Relaxed surfaces of Cu3LaSe3 (Pnma)

Miller indices refer to the conventional cell with roughly a = 7.9 Å, b = 10.5 Å, c = 6.9 Å. A slab's termination, or an adsorbate's site, needn't be the most stable one. Unless it was free, the lattice is the bulk crystal's, which may come from another functional.

A (110) slab (24 Cu, 8 La and 24 Se atoms), relaxed in r2SCAN+rVV10 with the first 20 atoms held:
56
Lattice="6.7285 0 0 0 13.004 0 0 0 27.9279" pbc="T T F"
Cu 5.225 7.509 11.757
Se 1.035 7.696 12.222
Se 0.891 11.826 12.298
Se 4.255 5.462 12.474
Se 4.399 9.592 12.551
Cu 1.861 9.779 13.015
Se 5.693 2.074 13.346
La 3.776 12.654 13.356
Cu 1.503 2.48 13.639
Cu 6.326 6.497 13.796
Cu 0.403 0.257 14.131
Cu 5.225 4.274 14.289
Se 1.035 4.68 14.582
La 2.953 7.104 14.572
Cu 4.868 9.979 14.913
Se 2.329 10.166 15.377
Se 2.473 1.292 15.454
Se 5.837 7.931 15.63
Se 5.693 12.062 15.706
Cu 1.503 12.248 16.171
Se 1.005 12.681 8.189
La 2.802 1.98 8.618
Se 2.204 9.476 8.847
Se 2.009 4.941 8.875
Cu 3.961 6.049 9.124
Se 5.533 3.26 9.178
Cu 6.256 1.032 9.272
Se 5.88 7.281 9.287
Cu 1.653 7.273 9.744
Cu 3.91 8.393 9.845
La 6.411 10.311 10.124
Se 4.345 12.646 10.173
Cu 1.757 12.909 10.438
Cu 3.672 4.084 10.624
Cu 3.016 10.581 10.81
Cu 4.851 1.903 11.139
La 0.334 4.651 11.378
Se 2.293 2.186 11.47
La 6.394 2.102 16.55
Se 4.436 4.567 16.458
Cu 1.878 4.851 16.789
Cu 3.712 9.177 17.118
Cu 3.057 2.669 17.304
Cu 4.972 6.849 17.49
Se 2.383 7.111 17.755
La 0.317 9.446 17.804
Cu 2.818 11.365 18.083
Cu 5.075 12.485 18.184
Se 0.849 12.477 18.641
Cu 0.472 5.722 18.656
Cu 2.768 0.705 18.804
Se 1.196 3.494 18.75
Se 4.719 1.813 19.053
Se 4.525 10.282 19.081
La 3.927 4.774 19.31
Se 5.723 7.077 19.739

A (101) slab (36 Cu, 12 La and 36 Se atoms), relaxed in r2SCAN+rVV10:
84
Lattice="10.2406 0 0 0 10.4644 0 0 0 29.8777" pbc="T T F"
Se 7.68 5.1 6.744
Se 2.56 9.975 7.985
Se 5.633 1.572 8.113
Se 9.728 1.572 8.113
Cu 7.68 2.845 8.109
Cu 7.68 6.935 8.283
Cu 6.159 4.828 8.407
Cu 9.202 4.828 8.407
La 2.56 7.268 8.965
Cu 0.481 10.086 9.196
Cu 4.64 10.086 9.196
La 2.56 2.226 9.347
Se 5.797 8.029 9.536
Se 9.564 8.029 9.536
Se 0.835 4.764 9.762
Se 4.285 4.764 9.762
La 7.68 0.218 10.103
Cu 5.848 2.903 10.113
Cu 9.513 2.903 10.113
Cu 2.56 10 10.659
La 7.68 5.962 11.053
Cu 0.463 6.83 11.32
Cu 4.658 6.83 11.32
Se 0.674 0.932 11.426
Se 4.446 0.932 11.426
Cu 2.56 5.422 11.464
Se 7.68 3.006 11.609
Se 2.56 7.932 11.842
Se 7.68 9.303 12.857
Se 2.56 3.882 13.214
Cu 5.644 10.456 13.248
Cu 9.717 10.456 13.248
Se 5.701 5.947 13.304
Se 9.66 5.947 13.304
Cu 7.68 1.482 13.423
La 2.56 0.985 13.843
Cu 7.68 7.247 14.077
Cu 0.479 3.995 14.331
Cu 4.641 3.995 14.331
La 2.56 6.818 14.633
Se 5.769 1.986 14.887
Se 9.592 1.986 14.887
Se 0.648 9.181 14.991
Se 4.472 9.181 14.991
La 7.68 4.349 15.245
Cu 5.6 7.172 15.547
Cu 9.761 7.172 15.547
Cu 2.56 3.92 15.801
La 7.68 10.182 16.034
Cu 2.56 9.685 16.455
Cu 0.523 0.711 16.63
Cu 4.597 0.711 16.63
Se 0.58 5.22 16.573
Se 4.54 5.22 16.573
Se 7.68 7.285 16.663
Se 2.56 1.864 17.02
Se 7.68 3.235 18.036
Se 2.56 8.161 18.268
Cu 7.68 5.745 18.414
Se 5.794 10.235 18.452
Se 9.567 10.235 18.452
Cu 5.583 4.337 18.557
Cu 9.778 4.337 18.557
La 2.56 5.205 18.825
Cu 7.68 1.167 19.219
La 2.56 0.484 19.775
Cu 0.728 8.264 19.765
Cu 4.393 8.264 19.765
Se 5.955 6.403 20.115
Se 9.406 6.403 20.115
Se 0.677 3.138 20.341
Se 4.443 3.138 20.341
La 7.68 8.941 20.531
Cu 5.601 1.081 20.681
Cu 9.76 1.081 20.681
La 7.68 3.899 20.912
Cu 1.038 6.339 21.471
Cu 4.082 6.339 21.471
Cu 2.56 4.232 21.595
Cu 2.56 8.322 21.769
Se 0.513 9.595 21.764
Se 4.608 9.595 21.764
Se 7.68 1.192 21.893
Se 2.56 6.067 23.133

A (001) slab (24 Cu, 8 La and 24 Se atoms), relaxed in r2SCAN+rVV10:
56
Lattice="8.0145 0 0 0 10.2406 0 0 0 28.2918" pbc="T T F"
Se 4.044 2.56 8.179
Se 6.668 5.756 8.39
Se 6.668 9.605 8.39
La 0.741 7.68 8.488
Cu 1.786 2.56 8.604
Cu 4.759 0.509 9.159
Cu 4.759 4.612 9.159
Cu 0.536 0.397 9.377
Cu 0.536 4.723 9.377
Se 2.663 5.743 9.73
Se 2.663 9.618 9.73
Se 0.023 2.56 10.14
Cu 5.649 2.56 10.241
La 5.251 7.68 10.328
La 2.824 2.56 11.322
Cu 2.308 7.68 11.255
Se 7.946 7.68 11.648
Se 5.301 0.643 11.769
Se 5.301 4.477 11.769
Cu 3.243 5.591 12.326
Cu 3.243 9.77 12.326
Cu 7.225 5.614 12.586
Cu 7.225 9.747 12.586
Se 1.313 0.608 13.19
Se 1.313 4.512 13.19
Se 3.887 7.68 13.261
La 6.789 2.56 13.634
Cu 6.235 7.68 13.703
Cu 1.78 2.56 14.589
La 1.226 7.68 14.658
Se 4.128 2.56 15.031
Se 6.702 5.728 15.102
Se 6.702 9.633 15.102
Cu 0.789 0.494 15.705
Cu 0.789 4.627 15.705
Cu 4.771 0.471 15.966
Cu 4.771 4.65 15.966
Se 2.714 5.764 16.523
Se 2.714 9.597 16.523
Se 0.069 2.56 16.644
Cu 5.706 2.56 17.037
La 5.191 7.68 16.97
La 2.764 2.56 17.964
Cu 2.366 7.68 18.051
Se 7.992 7.68 18.151
Se 5.351 0.622 18.561
Se 5.351 4.498 18.561
Cu 7.479 5.518 18.914
Cu 7.479 9.843 18.914
Cu 3.256 5.629 19.133
Cu 3.256 9.732 19.133
Cu 6.228 7.68 19.688
La 7.274 2.56 19.804
Se 1.346 0.636 19.902
Se 1.346 4.484 19.902
Se 3.971 7.68 20.113
